Relaxed structures: Fm-3m Pt(100) on R-3m B6O(10-11)

6 cells of Pt(100) on 2 of B6O(10-11), with [011] along [1-210]; the film is strained by +4.7% and −3.5% in the plane and −1.4% along its normal. The learned potential PET-MAD placed the film on the substrate, for up to three pairs of terminations. DFT then relaxed up to 6 Å on each side of the interface, with the rest of the substrate held and the rest of the film rigid, and the same atoms of each slab alone.

The interface (B96O16Pt36), relaxed in r2SCAN+rVV10:
148
Lattice="-2.8132 4.5773 0 -7.4477 -4.5773 0 0 0 40.96" pbc="T T F"
O -9.608 0.4 6.627
O -4.478 0.4 6.627
B -7.518 -1.468 6.938
B -2.387 -1.468 6.938
B -6.569 2.268 6.931
B -1.438 2.268 6.931
B -7.421 -3.157 7.345
B -8.981 -0.62 7.344
B -3.85 -0.62 7.344
B -5.104 1.421 7.345
B -6.461 -1.87 8.23
B -4.801 -1.899 8.242
B -7.401 -0.343 8.23
B -2.271 -0.343 8.23
B -6.676 1.151 8.242
B -1.545 1.151 8.242
B -4.144 2.707 8.23
B -2.483 2.679 8.242
B -7.471 -3.1 9.115
B -8.954 -0.689 9.116
B -3.823 -0.689 9.116
B -5.154 1.477 9.115
B -7.457 -1.43 9.635
B -2.327 -1.43 9.635
B -3.848 -2.364 9.671
B -1.53 2.213 9.671
O -9.581 0.417 9.883
O -4.45 0.417 9.883
O -6.816 -1.036 10.924
O -1.685 -1.036 10.924
B -4.589 -2.821 11.118
B -2.272 1.757 11.118
B -6.129 -3.767 11.16
B -3.811 0.811 11.16
B -6.107 -2.096 11.693
B -7.442 0.076 11.693
B -2.311 0.076 11.693
B -3.789 2.481 11.693
B -7.1 -3.319 12.579
B -4.589 -1.776 12.56
B -8.981 -0.258 12.579
B -3.85 -0.258 12.579
B -6.47 1.285 12.56
B -4.782 1.258 12.579
B -1.34 1.285 12.56
B -2.272 2.801 12.56
B -6.129 -2.11 13.446
B -7.463 0.062 13.446
B -2.333 0.062 13.446
B -3.811 2.468 13.446
B -6.168 -3.791 14.02
B -4.628 -2.845 13.979
B -3.85 0.787 14.02
B -2.311 1.733 13.979
O -6.754 -0.998 14.214
O -1.624 -0.998 14.214
O -4.003 -2.46 15.274
O -1.685 2.117 15.274
B -6.906 -4.245 15.468
B -6.129 -0.613 15.51
B -0.998 -0.613 15.51
B -4.589 0.333 15.468
B -4.628 -1.348 16.043
B -6.107 1.057 16.043
B -0.976 1.057 16.043
B -2.311 3.229 16.043
B -6.906 -3.2 16.91
B -6.168 -1.682 16.929
B -7.1 -0.166 16.929
B -1.969 -0.166 16.929
B -8.788 -0.139 16.91
B -3.657 -0.139 16.91
B -4.589 1.377 16.91
B -3.85 2.895 16.929
B -4.65 -1.362 17.796
B -6.129 1.044 17.796
B -0.998 1.044 17.796
B -2.333 3.215 17.796
B -6.945 -4.269 18.329
B -4.628 0.309 18.329
B -6.168 -0.638 18.37
B -1.037 -0.638 18.37
O -3.941 -2.422 18.564
O -1.624 2.155 18.564
O -6.31 -3.878 19.609
O -4.004 0.692 19.613
B -6.893 -1.083 19.834
B -1.782 -1.095 19.813
B -8.439 -2.033 19.853
B -3.326 -2.044 19.871
B -6.94 -2.773 20.384
B -8.422 -0.361 20.384
B -3.299 -0.366 20.385
B -4.63 1.8 20.384
B -1.77 -0.04 21.241
B -3.648 3.017 21.241
B -5.975 -1.569 21.294
B -4.283 -1.584 21.304
B -6.912 -0.045 21.295
B -6.161 1.472 21.304
B -1.041 1.467 21.251
B -1.975 2.986 21.252
B -6.965 -2.822 22.128
B -8.477 -0.362 22.128
B -3.293 -0.329 22.128
B -4.594 1.788 22.128
B -8.488 -2.064 22.678
B -3.257 -2.002 22.676
B -6.996 -1.147 22.68
B -1.765 -1.084 22.68
O -6.333 -3.892 22.875
O -3.92 0.744 22.875
Pt -0.876 -0.538 24.512
Pt -1.925 1.97 24.513
Pt -3.272 -2.01 24.745
Pt -6.982 -1.137 24.747
Pt -5.502 -3.381 24.825
Pt -4.752 0.233 24.825
Pt -7.647 -3.132 26.582
Pt -9.062 -0.83 26.582
Pt -2.603 -0.014 26.579
Pt -4.002 2.262 26.579
Pt -5.125 -1.573 26.799
Pt -6.531 0.716 26.799
Pt -5.723 -3.517 28.585
Pt -3.14 -1.93 28.639
Pt -7.107 -1.214 28.64
Pt -0.7 -0.43 28.57
Pt -4.525 0.373 28.585
Pt -2.102 1.862 28.57
Pt -7.606 -3.098 30.53
Pt -5.124 -1.572 30.53
Pt -9.013 -0.809 30.53
Pt -2.641 -0.047 30.53
Pt -6.53 0.716 30.53
Pt -4.048 2.242 30.53
Pt -7.066 -1.191 32.462
Pt -4.584 0.335 32.462
Pt -8.473 1.097 32.462
Pt -2.101 1.86 32.462
Pt -5.99 2.623 32.462
Pt -3.508 4.149 32.462
Pt -7.604 -3.098 34.35
Pt -5.121 -1.572 34.35
Pt -9.011 -0.809 34.35
Pt -2.639 -0.046 34.35
Pt -6.528 0.717 34.35
Pt -4.045 2.243 34.35

The strained slab of Fm-3m Pt(100) alone (Pt36), relaxed in r2SCAN+rVV10:
36
Lattice="-2.8132 4.5773 0 -7.4477 -4.5773 0 0 0 23.04" pbc="T T F"
Pt -7.066 -1.193 6.741
Pt -4.584 0.333 6.741
Pt -8.473 1.096 6.741
Pt -2.101 1.859 6.741
Pt -5.991 2.622 6.741
Pt -3.508 4.147 6.741
Pt -7.605 -3.1 8.632
Pt -5.122 -1.574 8.632
Pt -9.011 -0.811 8.632
Pt -2.639 -0.049 8.632
Pt -6.529 0.714 8.632
Pt -4.046 2.24 8.632
Pt -7.067 -1.193 10.553
Pt -4.585 0.333 10.553
Pt -8.474 1.096 10.553
Pt -2.102 1.858 10.553
Pt -5.991 2.621 10.553
Pt -3.509 4.147 10.553
Pt -7.605 -3.1 12.485
Pt -5.123 -1.575 12.485
Pt -9.012 -0.812 12.485
Pt -2.64 -0.049 12.485
Pt -6.529 0.714 12.485
Pt -4.047 2.24 12.485
Pt -7.065 -1.193 14.417
Pt -4.582 0.332 14.417
Pt -8.472 1.095 14.417
Pt -2.1 1.858 14.417
Pt -5.989 2.621 14.417
Pt -3.506 4.147 14.417
Pt -7.603 -3.1 16.306
Pt -5.12 -1.574 16.306
Pt -9.009 -0.811 16.306
Pt -2.638 -0.048 16.306
Pt -6.527 0.715 16.306
Pt -4.044 2.24 16.306
